Relaxed surfaces of SBi6Te2 (P-3m1)

Miller indices refer to the conventional cell with roughly a = 4.4 Å, c = 17.6 Å. A slab's termination, or an adsorbate's site, needn't be the most stable one. Unless it was free, the lattice is the bulk crystal's, which may come from another functional.

A (12-33) slab (48 Bi, 8 S and 16 Te atoms), relaxed in r2SCAN+D4 with the first 27 atoms held:
72
Lattice="11.6114 0 0 -0.8294 18.6814 0 0 0 25.6538" pbc="T T F"
Bi 4.147 11.354 11.435
Te 9.123 15.85 11.353
Bi 0 17.63 11.423
S 3.318 0.663 11.509
Bi 10.782 6.922 11.501
Bi 6.635 13.085 11.517
Bi 5.806 2.377 11.595
Bi 1.659 8.653 11.583
Te 8.294 4.157 11.665
Bi 0 11.686 12.833
Te 4.976 16.181 12.751
Bi 7.464 17.961 12.821
S 10.782 0.994 12.907
Bi 6.635 7.253 12.899
Bi 2.488 13.416 12.914
Bi 1.659 2.709 12.992
Bi 9.123 8.984 12.981
Te 4.147 4.488 13.063
Te 0.829 16.513 14.149
Bi 7.464 12.017 14.23
Bi 3.318 18.293 14.219
S 6.635 1.326 14.305
Bi 2.488 7.585 14.297
Bi 9.953 13.748 14.312
Bi 9.123 3.04 14.39
Bi 4.976 9.315 14.379
Te 0 4.82 14.46
Bi 2.434 7.431 7.264
Te 9.075 2.886 7.364
Bi 6.529 1.318 7.546
Bi 0.056 5.621 7.548
Bi 6.191 12.186 7.457
S 3.225 18.224 7.697
Bi -0.338 14.755 7.826
Te 6.258 15.09 7.854
Te 4.861 3.452 8.634
Bi 8.94 16.644 8.558
Bi 1.376 10.006 8.711
Bi 3.377 12.374 8.697
Bi 9.845 7.708 8.753
Bi 2.679 1.379 8.967
S -0.775 18.665 9.001
Bi 7.57 5.722 9.114
Bi 10.816 12.212 9.482
Bi 4.346 16.839 9.635
Bi 7.962 11.067 9.685
S 7.1 0.237 9.85
Bi 10.019 2.013 9.99
Te 0.739 3.918 10.08
Bi 3.288 6.543 10.061
Bi 5.9 8.111 10.078
Te 1.469 15.311 10.077
Bi 0.918 9.985 15.384
Te 8.118 16.879 15.534
S 2.252 1.805 15.582
Bi 10.064 8.197 15.709
Bi 5.012 3.652 15.818
Bi 3.148 12.644 15.808
Bi 10.637 18.63 15.794
Bi 5.902 13.998 15.861
Te 7.435 5.339 15.989
S 9.951 2.011 16.698
Bi 7.318 0.203 16.901
Bi 5.977 7.927 16.869
Bi 0.961 15.156 16.876
Te 4.023 17.386 16.909
Bi 0.982 3.57 16.951
Bi 10.603 12.731 17.041
Te 3.228 5.539 17.168
Bi 8.329 9.637 17.753
Bi 7.661 12.635 18.021
Te -0.272 17.419 18.358

A (01-16) slab (30 Bi, 5 S and 10 Te atoms), relaxed in r2SCAN+D4 with the first 15 atoms held:
45
Lattice="4.3887 0 0 0 29.1626 0 0 0 26.0386" pbc="T T F"
Bi 0 0.954 11.15
Bi 0 20.365 11.188
Te 2.194 28.056 11.701
Te 0 10.022 11.968
Bi 2.194 7.962 12.52
Bi 2.194 17.714 12.481
S 0 5.944 13.019
Bi 0 15.686 12.993
Bi 0 25.365 13.045
Bi 2.194 3.926 13.519
Bi 2.194 23.337 13.557
Te 0 1.866 14.071
Te 2.194 12.994 14.337
Bi 0 10.934 14.889
Bi 0 20.686 14.85
Te 0 4.172 7.223
Bi 2.194 2.105 7.842
Bi 2.194 11.581 8.03
Bi 0 19.137 8.398
S 0 0.262 8.533
Bi 0 9.657 8.777
Bi 2.194 27.102 8.889
Bi 2.194 17.249 9.134
Te 0 25.146 9.268
Te 2.194 6.979 9.651
Bi 0 4.957 10.141
Bi 0 14.648 10.148
S 2.194 2.842 10.41
Bi 2.194 22.355 10.618
Bi 2.194 12.695 10.837
Bi 2.194 28.356 15.201
Bi 2.194 18.696 15.421
S 2.194 9.046 15.629
Bi 0 6.931 15.898
Bi 0 26.403 15.89
Te 2.194 4.909 16.388
Te 0 15.905 16.77
Bi 2.194 23.802 16.905
Bi 2.194 13.949 17.15
Bi 0 2.231 17.262
S 0 11.627 17.506
Bi 0 21.914 17.64
Bi 2.194 0.308 18.009
Bi 2.194 9.783 18.197
Te 0 7.716 18.816

A (13-43) slab (60 Bi, 10 S and 20 Te atoms), relaxed in r2SCAN+D4 with the first 36 atoms held:
90
Lattice="15.8237 0 0 3.043 18.4505 0 0 0 25.423" pbc="T T F"
Bi 7.912 17.067 10.744
Bi 12.172 10.868 10.752
Te 16.432 3.736 10.923
Bi 3.043 6.544 11.148
S 7.303 0.361 11.154
Bi 14.606 12.629 11.159
Te 17.041 15.437 11.384
Bi 9.738 2.106 11.564
Bi 5.477 8.305 11.555
Bi 7.912 11.049 11.791
Bi 3.652 17.248 11.782
Te 12.172 3.917 11.962
S 3.043 0.542 12.192
Bi 14.606 6.725 12.187
Bi 10.346 12.81 12.198
Te 12.781 15.618 12.423
Bi 5.477 2.287 12.602
Bi 17.041 8.486 12.594
Bi 3.652 11.23 12.829
Bi 15.215 17.429 12.821
Te 7.912 4.097 13
S 14.606 0.723 13.231
Bi 10.346 6.905 13.225
Bi 6.086 12.99 13.236
Te 8.52 15.799 13.461
Bi 1.217 2.467 13.641
Bi 12.781 8.666 13.632
Bi 15.215 11.41 13.868
Bi 10.955 17.609 13.859
Te 3.652 4.278 14.039
S 10.346 0.903 14.269
Bi 6.086 7.086 14.264
Bi 17.649 13.171 14.275
Te 4.26 15.979 14.5
Bi 12.781 2.648 14.679
Bi 8.52 8.847 14.671
Te 18.15 14.647 7.388
Bi 9.142 10.281 7.896
Bi 4.611 16.429 7.878
Bi 11.16 12.364 8.3
Bi 15.818 5.601 8.421
Te 14.051 14.777 8.388
S 7.26 18.207 8.47
Bi 2.007 7.763 8.597
Bi 16.377 16.539 8.737
Bi 6.775 1.485 8.767
Bi 4.921 10.01 8.827
Te 9.158 3.184 8.878
Bi 7.087 12.096 9.044
S 3.263 18.226 9.062
Te 9.791 15.011 9.201
Bi 13.83 7.626 9.4
Bi 11.526 5.677 9.51
Bi 2.603 1.584 9.634
Te 4.902 3.573 9.618
Bi 12.239 16.746 9.594
Bi 16.379 10.353 9.918
Bi 3.035 12.062 9.854
Bi 13.902 2.07 10.417
Bi 7.266 6.09 10.432
Bi 9.681 7.945 10.387
S 11.588 0.142 10.491
Te 5.485 15.179 10.489
S 6.061 1.123 14.932
Te 15.208 4.536 14.934
Bi 11.011 11.77 15.036
Bi 13.427 13.625 14.991
Bi 6.791 17.646 15.006
Bi 4.313 9.362 15.505
Bi 1.834 7.653 15.569
Bi 8.453 2.97 15.829
Te 15.79 16.142 15.805
Bi 18.09 18.131 15.789
Bi 9.167 14.038 15.913
Bi 6.862 12.089 16.023
Te 10.901 4.704 16.222
S 1.606 1.49 16.361
Bi 13.606 7.619 16.379
Te 11.534 16.531 16.545
Bi 15.772 9.705 16.596
Bi 4.315 3.176 16.686
Bi 13.917 18.23 16.656
Bi 2.862 11.953 16.826
S 13.433 1.508 16.953
Te 6.642 4.939 17.035
Bi 4.874 14.114 17.002
Bi 9.532 7.351 17.123
Bi 16.081 3.286 17.545
Bi 11.55 9.435 17.527
Te 2.543 5.068 18.035

A (0 1 -1 12) slab (48 Bi, 8 S and 16 Te atoms), relaxed in r2SCAN+D4 with the first 36 atoms held:
72
Lattice="4.3887 0 0 0 49.0976 0 0 0 28.6838" pbc="T T F"
Te 0 45.498 11.604
Bi 0 1.743 11.886
Bi 0 34.457 11.932
S 0 7.061 12.231
Bi 0 23.439 12.2
Bi 0 39.781 12.262
Bi 0 28.763 12.53
Bi 0 12.379 12.576
Te 0 17.722 12.859
Te 2.194 49.029 13.011
Bi 2.194 5.274 13.293
Bi 2.194 37.987 13.339
S 2.194 10.592 13.638
Bi 2.194 26.97 13.608
Bi 2.194 43.311 13.669
Bi 2.194 32.294 13.937
Bi 2.194 15.91 13.983
Te 2.194 21.252 14.266
Te 0 3.462 14.418
Bi 0 8.805 14.701
Bi 0 41.518 14.747
S 0 14.123 15.045
Bi 0 30.501 15.015
Bi 0 46.842 15.076
Bi 0 35.825 15.344
Bi 0 19.44 15.39
Te 0 24.783 15.673
Te 2.194 6.993 15.825
Bi 2.194 12.335 16.108
Bi 2.194 45.049 16.154
Bi 2.194 34.031 16.422
Bi 2.194 1.275 16.483
S 2.194 17.653 16.453
Bi 2.194 22.971 16.798
Bi 2.194 39.355 16.751
Te 2.194 28.314 17.08
Te 0 3.748 7.185
Bi 2.194 1.931 8.46
Te 2.194 7.222 8.595
Bi 2.194 18.109 8.573
S 0 0.31 9.526
Bi 0 32.588 9.545
Bi 0 5.423 9.628
Bi 0 21.759 9.692
Bi 0 16.497 9.822
Te 0 10.685 10.047
S 2.194 3.406 10.625
Bi 2.194 30.904 10.672
Bi 2.194 47.265 10.651
Bi 2.194 20.064 10.893
Bi 2.194 36.234 10.862
Bi 2.194 25.236 11.112
Bi 2.194 8.883 11.16
Te 2.194 14.155 11.457
Te 0 10.559 17.227
Bi 0 15.831 17.523
Bi 0 48.576 17.572
Bi 0 4.651 17.79
Bi 0 37.578 17.822
Bi 0 26.547 18.033
Bi 0 42.908 18.012
S 0 21.309 18.059
Te 2.194 14.03 18.637
Bi 2.194 8.217 18.862
Bi 2.194 2.956 18.992
Bi 2.194 19.292 19.056
Bi 2.194 41.224 19.139
S 2.194 24.404 19.157
Bi 0 6.605 20.111
Te 0 17.493 20.089
Bi 0 22.783 20.223
Te 2.194 20.966 21.499

A (21-31) slab (48 Bi, 8 S and 16 Te atoms), relaxed in r2SCAN+D4 with the first 28 atoms held:
72
Lattice="11.6114 0 0 4.1469 18.2341 0 0 0 26.924" pbc="T T F"
S 10.782 17.781 11.314
Te 13.27 14.39 11.526
Bi 4.147 9.973 11.657
Bi 6.635 5.621 11.794
Bi 9.123 1.153 11.921
Bi 4.147 16.063 12.139
Bi 6.635 11.595 12.266
Bi 9.123 7.243 12.402
Te 11.611 2.825 12.534
S 6.635 17.668 12.746
Te 9.123 14.277 12.958
Bi 11.611 9.86 13.09
Bi 2.488 5.507 13.226
Bi 4.976 1.04 13.353
Bi 11.611 15.95 13.571
Bi 14.1 11.482 13.698
Bi 4.976 7.129 13.834
Te 7.464 2.712 13.966
S 14.1 17.555 14.178
Te 4.976 14.164 14.39
Bi 7.464 9.747 14.522
Bi 9.953 5.394 14.658
Bi 0.829 0.927 14.785
Bi 7.464 15.836 15.003
Bi 9.953 11.369 15.13
Bi 12.441 7.016 15.267
Te 3.318 2.599 15.398
S 9.953 17.442 15.61
Te 14.06 14.695 7.278
Bi 7.474 5.442 7.783
Bi 4.806 16.266 8.077
Bi 9.531 7.574 8.214
Te 9.993 14.576 8.596
S 7.41 17.969 8.754
Bi 12.552 9.924 8.852
Bi 3.175 5.373 9.037
Bi 5.798 1.515 9.169
Bi 12.384 16.1 9.212
Bi 5.581 7.145 9.377
Te 8.295 3.064 9.555
Bi 2.986 11.897 9.588
S 15.204 17.782 9.738
Bi 10.762 5.778 10.235
Te 5.846 14.404 10.152
Bi 8.271 9.721 10.412
Bi 1.789 1.023 10.534
Bi 8.407 16.158 10.508
Bi 10.715 11.493 10.635
Bi 1.678 7.348 10.812
Te 4.117 3.094 10.997
Te 12.471 13.896 15.927
Bi 3.298 9.641 16.112
Bi 5.873 5.496 16.289
Bi 8.18 0.831 16.416
Bi 14.799 15.966 16.39
Bi 8.317 7.268 16.512
Bi 5.826 11.211 16.689
Te 10.742 2.585 16.772
S 5.531 17.442 17.186
Bi 1.99 5.092 17.336
Te 8.293 13.926 17.369
Bi 11.007 9.845 17.547
Bi 4.203 0.889 17.712
Bi 10.789 15.475 17.755
Bi 13.413 11.616 17.887
Bi 4.035 7.065 18.072
S 13.324 17.255 18.17
Te 6.595 2.413 18.328
Bi 7.056 9.415 18.71
Bi 0.171 0.724 18.847
Bi 9.114 11.547 19.141
Te 2.528 2.294 19.646

A (21-33) slab (48 Bi, 8 S and 16 Te atoms), relaxed in r2SCAN+D4 with the first 32 atoms held:
72
Lattice="11.6114 0 0 0.8294 18.6814 0 0 0 27.6604" pbc="T T F"
Te 1.659 13.309 11.423
Bi 2.488 4.271 11.741
Bi 6.635 10.434 11.726
S 10.782 16.693 11.733
Te 7.464 1.395 12.044
Bi 11.611 8.593 12.274
Bi 4.147 14.868 12.285
Bi 4.976 5.78 12.591
Bi 1.659 18.186 12.58
Te 9.123 12.978 12.821
Bi 9.953 3.94 13.139
Bi 2.488 10.102 13.124
S 6.635 16.362 13.131
Te 3.318 1.064 13.441
Bi 7.464 8.261 13.671
Bi 11.611 14.537 13.683
Bi 0.829 5.449 13.989
Bi 9.123 17.855 13.977
Te 4.976 12.646 14.219
Bi 5.806 3.608 14.537
Bi 9.953 9.771 14.521
S 2.488 16.03 14.529
Te 10.782 0.733 14.839
Bi 3.318 7.93 15.069
Bi 7.464 14.205 15.081
Bi 8.294 5.118 15.387
Bi 4.976 17.524 15.375
Te 0.829 12.315 15.617
Bi 1.659 3.277 15.934
Bi 5.806 9.44 15.919
S 9.953 15.699 15.927
Te 6.635 0.401 16.237
Te 2.484 14.139 7.307
Bi 4.824 15.661 8.289
Te 10.001 13.937 8.507
Bi 0.822 9.183 8.594
Bi 8.178 9.699 9.225
S 7.392 17.229 9.224
Bi 0.822 15.311 9.349
Bi 3.043 10.838 9.487
Bi 6 5.938 9.769
Bi 1.212 6.19 9.775
Bi 9.208 0.073 10.062
Bi 10.181 4.752 10.088
Te 5.831 13.514 10.069
S 3.591 16.902 10.147
Bi 10.707 10.889 10.363
Te 11.655 1.562 10.653
Bi 8.391 15.138 10.66
Bi 8.513 7.153 10.79
Bi 4.393 8.56 10.909
Bi 5.963 18.195 11.239
Bi 3.16 14.197 16.421
Bi 3.901 5.15 16.751
Bi 11.392 6.558 16.87
Te 8.251 12.148 17.007
Bi 12.343 17.253 17
Bi 9.199 2.822 17.298
S 5.532 15.49 17.513
Te 2.463 0.197 17.591
Bi 9.724 8.958 17.573
Bi 10.697 13.638 17.598
Bi 7.082 7.52 17.885
Bi 2.294 7.772 17.892
Bi 5.251 2.872 18.174
Bi 8.301 17.081 18.311
Bi 11.727 4.011 18.435
S 1.731 15.163 18.436
Bi 7.472 4.527 19.067
Te 10.734 18.455 19.153
Bi 4.299 16.73 19.371
Te 6.639 18.253 20.354

A (21-33) slab (48 Bi, 8 S and 16 Te atoms), relaxed in r2SCAN+D4 with the first 32 atoms held:
72
Lattice="11.6114 0 0 0.8294 18.6814 0 0 0 27.6604" pbc="T T F"
Te 1.659 13.309 11.423
Bi 2.488 4.271 11.741
Bi 6.635 10.434 11.726
S 10.782 16.693 11.733
Te 7.464 1.395 12.044
Bi 11.611 8.593 12.274
Bi 4.147 14.868 12.285
Bi 4.976 5.78 12.591
Bi 1.659 18.186 12.58
Te 9.123 12.978 12.821
Bi 9.953 3.94 13.139
Bi 2.488 10.102 13.124
S 6.635 16.362 13.131
Te 3.318 1.064 13.441
Bi 7.464 8.261 13.671
Bi 11.611 14.537 13.683
Bi 0.829 5.449 13.989
Bi 9.123 17.855 13.977
Te 4.976 12.646 14.219
Bi 5.806 3.608 14.537
Bi 9.953 9.771 14.521
S 2.488 16.03 14.529
Te 10.782 0.733 14.839
Bi 3.318 7.93 15.069
Bi 7.464 14.205 15.081
Bi 8.294 5.118 15.387
Bi 4.976 17.524 15.375
Te 0.829 12.315 15.617
Bi 1.659 3.277 15.934
Bi 5.806 9.44 15.919
S 9.953 15.699 15.927
Te 6.635 0.401 16.237
Te 2.478 14.168 7.292
Bi 4.824 15.669 8.292
Te 10.002 13.945 8.505
Bi 0.818 9.142 8.615
Bi 8.179 9.691 9.23
S 7.389 17.231 9.222
Bi 0.821 15.318 9.35
Bi 3.03 10.839 9.465
Bi 1.243 6.145 9.711
Bi 5.99 5.928 9.769
Bi 9.214 0.064 10.061
Bi 10.197 4.746 10.085
Te 5.823 13.511 10.065
S 3.591 16.903 10.156
Bi 10.708 10.878 10.368
Te 11.666 1.547 10.635
Bi 8.384 15.136 10.656
Bi 8.512 7.134 10.784
Bi 4.378 8.579 10.913
Bi 5.965 18.199 11.241
Bi 3.159 14.193 16.42
Bi 3.916 5.132 16.747
Bi 11.393 6.577 16.876
Te 8.239 12.164 17.026
Bi 12.351 17.256 17.005
Bi 9.197 2.833 17.292
S 5.532 15.489 17.504
Te 2.471 0.2 17.596
Bi 9.709 8.964 17.576
Bi 10.692 13.647 17.599
Bi 7.051 7.565 17.95
Bi 2.304 7.782 17.891
Bi 5.264 2.871 18.195
Bi 8.302 17.074 18.311
Bi 11.726 4.02 18.43
S 1.734 15.161 18.438
Bi 7.475 4.568 19.046
Te 10.733 18.447 19.155
Bi 4.3 16.723 19.369
Te 6.645 18.224 20.368

A (21-33) slab (72 Bi, 12 S and 24 Te atoms), relaxed in r2SCAN+D4 with the first 32 atoms held:
108
Lattice="11.6114 0 0 0.8294 18.6814 0 0 0 33.2515" pbc="T T F"
Te 4.976 12.646 14.219
Bi 5.806 3.608 14.537
Bi 9.953 9.771 14.521
S 2.488 16.03 14.529
Te 10.782 0.733 14.839
Bi 3.318 7.93 15.069
Bi 7.464 14.205 15.081
Bi 8.294 5.118 15.387
Bi 4.976 17.524 15.375
Te 0.829 12.315 15.617
Bi 1.659 3.277 15.934
Bi 5.806 9.44 15.919
S 9.953 15.699 15.927
Te 6.635 0.401 16.237
Bi 10.782 7.599 16.467
Bi 3.318 13.874 16.478
Bi 4.147 4.786 16.785
Bi 0.829 17.192 16.773
Te 8.294 11.984 17.015
Bi 9.123 2.945 17.332
Bi 1.659 9.108 17.317
S 5.806 15.367 17.325
Te 2.488 0.07 17.635
Bi 6.635 7.267 17.865
Bi 10.782 13.543 17.876
Bi 11.611 4.455 18.182
Bi 8.294 16.861 18.171
Te 4.147 11.652 18.412
Bi 4.976 2.614 18.73
Bi 9.123 8.777 18.715
S 1.659 15.036 18.722
Te 10.782 18.42 19.033
Te 2.384 14.12 7.361
Bi 4.727 15.59 8.353
Bi 0.813 8.855 8.494
Te 9.906 13.945 8.523
Bi 8.122 9.518 9.218
S 7.379 17.223 9.25
Bi 1.287 5.914 9.375
Bi 0.712 15.277 9.4
Bi 2.952 10.595 9.593
Bi 10.174 4.697 9.938
Bi 6.051 5.677 9.911
Bi 9.148 0.113 10.08
Te 5.744 13.426 10.1
Bi 10.724 10.657 10.224
S 3.554 16.862 10.235
Te 11.666 1.59 10.637
Bi 8.277 15.113 10.692
Bi 8.538 7.025 10.845
Bi 4.432 8.314 10.813
Bi 5.909 18.341 11.143
Te 1.552 13.308 11.506
S 10.554 16.814 11.64
Bi 2.415 4.328 11.723
Bi 6.571 10.241 11.715
Te 7.461 1.458 12.095
Bi 11.536 8.532 12.26
Bi 4.071 14.842 12.316
Bi 1.687 18.281 12.64
Bi 4.87 5.766 12.694
Bi 2.419 10.119 12.84
Te 9.119 12.912 12.907
Bi 10.031 3.868 12.993
S 6.509 16.528 12.953
Te 3.265 1.088 13.503
Bi 7.519 8.167 13.786
Bi 11.535 14.485 13.78
Bi 0.781 5.445 13.969
Bi 9.117 17.861 14.012
Bi 6.641 13.205 19.24
Bi 2.536 6.939 19.282
Bi 7.41 4.218 19.465
Bi 4.223 16.581 19.472
Te 11.663 11.297 19.749
Bi 4.898 8.517 20.259
S 9.25 14.538 20.298
Te 6.639 18.154 20.345
Bi 0.899 2.266 20.411
Bi 10.059 6.619 20.557
Bi 2.46 12.785 20.611
Bi 11.687 16.224 20.935
Bi 3.393 3.853 20.991
Te 7.468 10.927 21.156
Bi 8.358 2.144 21.537
Bi 0.903 8.056 21.528
S 5.204 14.253 21.612
Te 2.595 17.758 21.746
Bi 9.849 12.725 22.108
Bi 10.497 4.071 22.439
Bi 6.391 5.36 22.406
Te 3.263 10.794 22.615
Bi 7.481 15.953 22.559
Bi 4.204 1.728 23.027
S 12.205 14.204 23.016
Bi 5.781 12.271 23.172
Te 10.015 17.64 23.152
Bi 8.878 6.708 23.341
Bi 4.755 7.687 23.313
Bi 0.365 1.79 23.659
Bi 2.031 6.471 23.877
Bi 3.435 15.789 23.852
Bi 6.807 2.866 24.033
S 8.38 13.843 24.002
Te 5.852 17.122 24.728
Bi 2.505 3.529 24.758
Bi 11.032 15.476 24.899
Te 1.763 16.946 25.891

A (21-32) slab (48 Bi, 8 S and 16 Te atoms), relaxed in r2SCAN+D4 with the first 30 atoms held:
72
Lattice="11.6114 0 0 -3.3175 18.4031 0 0 0 27.3347" pbc="T T F"
Te 1.659 13.884 11.487
S -0.829 17.282 11.539
Te 0 2.276 11.591
Bi 9.123 6.69 11.804
Bi 6.635 11.04 12.007
Bi 4.147 15.504 12.228
Bi 4.976 0.432 12.269
Bi 2.488 4.896 12.49
Bi 0 9.246 12.693
Te 9.123 13.66 12.906
Te 7.464 2.052 13.01
S 6.635 17.058 12.958
Bi 4.976 6.466 13.223
Bi 2.488 10.816 13.426
Bi 0 15.28 13.647
Bi 0.829 0.208 13.688
Bi 9.953 4.672 13.909
Bi 7.464 9.022 14.112
Te 4.976 13.436 14.325
Te 3.318 1.828 14.429
S 2.488 16.833 14.377
Bi 0.829 6.242 14.642
Bi -1.659 10.591 14.845
Bi 7.464 15.055 15.065
Bi 4.976 18.387 15.107
Bi 5.806 4.448 15.328
Bi 3.318 8.797 15.531
Te 0.829 13.211 15.744
Te 10.782 1.603 15.848
S -1.659 16.609 15.796
Te 2.497 14.32 7.362
Bi 4.806 15.977 8.18
Bi 0.839 10.179 8.455
Te -1.602 14.215 8.558
Bi 5.498 7.013 9
S 7.408 17.642 9.006
Bi 0.811 15.706 9.253
Bi 2.932 5.448 9.362
Bi 10.566 5.541 9.482
Bi 1.766 0.735 9.738
S 3.582 17.37 9.926
Bi 1.021 7.604 10.103
Bi 8.298 9.419 10.08
Bi 3.093 11.316 10.081
Te 5.834 13.982 10.112
Te 4.216 2.329 10.184
Bi -1.012 11.276 10.592
Bi 8.385 15.616 10.582
Bi 9.276 0.337 10.921
Bi 6.633 5.129 11.067
Bi 4.517 8.969 11.176
Bi 7.924 6.518 16.159
Bi 5.808 10.359 16.267
Bi 3.165 15.151 16.413
Bi 1.841 4.212 16.743
Bi 0.738 18.275 16.753
Te 6.606 1.505 17.223
Bi -0.192 7.883 17.231
Te 8.225 13.158 17.151
Bi 9.348 4.172 17.254
Bi 4.143 6.069 17.254
S 5.541 16.521 17.408
Bi -0.937 14.753 17.597
Bi 1.875 9.947 17.852
Bi 9.508 10.04 17.973
Bi 8.313 18.185 18.082
Bi 6.943 8.474 18.335
S 1.715 16.249 18.329
Te 2.432 1.272 18.777
Bi -0.01 5.309 18.88
Bi 4.317 17.913 19.154
Te 9.944 1.168 19.973

A (21-32) slab (48 Bi, 8 S and 16 Te atoms), relaxed in r2SCAN+D4 with the first 30 atoms held:
72
Lattice="11.6114 0 0 -3.3175 18.4031 0 0 0 27.3347" pbc="T T F"
Te 1.659 13.884 11.487
S -0.829 17.282 11.539
Te 0 2.276 11.591
Bi 9.123 6.69 11.804
Bi 6.635 11.04 12.007
Bi 4.147 15.504 12.228
Bi 4.976 0.432 12.269
Bi 2.488 4.896 12.49
Bi 0 9.246 12.693
Te 9.123 13.66 12.906
Te 7.464 2.052 13.01
S 6.635 17.058 12.958
Bi 4.976 6.466 13.223
Bi 2.488 10.816 13.426
Bi 0 15.28 13.647
Bi 0.829 0.208 13.688
Bi 9.953 4.672 13.909
Bi 7.464 9.022 14.112
Te 4.976 13.436 14.325
Te 3.318 1.828 14.429
S 2.488 16.833 14.377
Bi 0.829 6.242 14.642
Bi -1.659 10.591 14.845
Bi 7.464 15.055 15.065
Bi 4.976 18.387 15.107
Bi 5.806 4.448 15.328
Bi 3.318 8.797 15.531
Te 0.829 13.211 15.744
Te 10.782 1.603 15.848
S -1.659 16.609 15.796
Te 2.567 14.222 7.46
Bi 0.704 10.546 8.105
Bi 5.018 16.066 8.249
Bi 3.497 11.483 8.487
Te -1.599 14.261 8.588
S 7.286 17.602 8.943
Bi 9.695 7.374 8.956
Bi 5.159 7.247 9.276
Bi 0.844 15.709 9.306
Bi 2.632 5.626 9.424
Bi 8.317 10.138 9.49
Bi 1.732 0.939 9.659
Bi 0.884 8.088 9.831
S 3.608 17.35 9.946
Te 4.18 2.369 10.185
Te 5.878 13.987 10.154
Bi -0.843 11.502 10.627
Bi 8.442 15.665 10.645
Bi 9.275 0.369 10.945
Bi 6.582 5.227 11.002
Bi 4.108 9.712 11.032
Bi 8.333 5.775 16.302
Bi 5.859 10.26 16.333
Bi 3.166 15.119 16.389
Bi 1.672 3.986 16.708
Bi 0.681 18.226 16.69
Te 8.261 13.118 17.15
Te 6.563 1.501 17.181
S 5.516 16.541 17.389
Bi -0.055 7.4 17.504
Bi -0.902 14.549 17.676
Bi 4.124 5.349 17.845
Bi 9.809 9.862 17.911
Bi 8.279 18.182 18.028
Bi 7.282 8.241 18.058
Bi 2.746 8.114 18.379
S 1.838 16.289 18.392
Te 2.428 1.226 18.747
Bi 8.943 4.004 18.848
Bi 4.105 17.824 19.085
Bi 0.125 4.941 19.23
Te 9.873 1.266 19.875

A (13-42) slab (60 Bi, 10 S and 20 Te atoms), relaxed in r2SCAN+D4 with the first 38 atoms held:
90
Lattice="15.8237 0 0 7.3032 18.2993 0 0 0 26.6416" pbc="T T F"
Bi 5.477 8.151 11.184
Te 12.172 3.746 11.341
S 3.043 0.364 11.38
Te 17.041 15.282 11.418
Bi 7.912 10.877 11.576
Bi 14.606 6.537 11.725
Bi 5.477 2.083 11.888
Bi 19.475 17.067 11.919
Bi 10.346 12.612 12.082
Bi 17.041 8.272 12.231
S 14.606 0.486 12.427
Te 7.912 3.868 12.388
Te 12.781 15.403 12.466
Bi 19.475 10.999 12.623
Bi 10.346 6.659 12.772
Bi 1.217 2.204 12.935
Bi 15.215 17.188 12.966
Bi 6.086 12.733 13.129
Bi 12.781 8.394 13.279
Te 3.652 3.989 13.436
S 10.346 0.607 13.474
Te 8.52 15.524 13.513
Bi 15.215 11.12 13.67
Bi 6.086 6.78 13.819
Bi 12.781 2.326 13.982
Bi 10.955 17.31 14.013
Bi 17.649 12.855 14.176
Bi 8.52 8.515 14.326
S 6.086 0.729 14.521
Te 15.215 4.111 14.483
Te 20.084 15.646 14.56
Bi 10.955 11.242 14.717
Bi 17.649 6.902 14.866
Bi 8.52 2.447 15.029
Bi 22.518 17.431 15.06
Bi 13.389 12.976 15.223
Bi 4.26 8.637 15.373
Te 10.955 4.232 15.53
Te 18.22 14.244 7.773
Bi 20.497 16.372 7.981
Te 13.956 14.699 8.331
S 22.859 18.101 8.473
Bi 16.395 16.303 8.75
Bi 2.471 1.598 9.02
Bi 11.624 5.678 9.046
S 19.025 18.114 9.006
Te 4.914 3.167 9.202
Bi 13.644 7.856 9.229
Te 9.804 14.876 9.408
Bi 16.6 10.135 9.503
Bi 19.069 11.837 9.684
Bi 14.077 1.56 9.803
Bi 12.19 16.517 9.789
Te 16.399 3.543 10.039
Bi 7.214 5.859 10.099
Bi 9.605 7.71 10.069
Te 21.297 14.995 10.549
Bi 12.194 10.42 10.737
Bi 14.711 12.093 10.707
Bi 7.925 16.784 10.726
S 7.439 0.196 10.762
Bi 9.661 2.018 10.837
Bi 3.132 6.099 11.105
S 1.857 0.908 15.208
Te 15.76 15.571 15.845
Bi 6.674 11.462 15.977
Bi 17.994 17.554 15.988
Bi 13.468 7.384 16.187
Bi 15.924 9.065 16.152
Bi 4.336 2.549 16.302
Bi 9.161 13.172 16.325
S 13.151 1.091 16.477
Te 6.676 4.437 16.702
Bi 18.465 11.911 16.938
Te 11.382 16.097 16.867
Bi 15.955 2.794 17.042
Bi 9.306 7.494 17.141
Bi 13.534 18.231 17.062
S 9.009 1.113 17.204
Bi 11.538 9.502 17.315
Bi 20.881 13.636 17.267
Bi 5.203 6.981 17.708
Te 2.459 4.348 17.768
Bi 11.858 2.763 17.923
Bi 14.227 12.059 17.977
Bi 16.587 13.974 18.135
Bi 7.161 9.173 18.299
Te 14.102 4.528 18.522
Bi 10.137 12.038 18.913
Bi 12.268 14.119 19.014
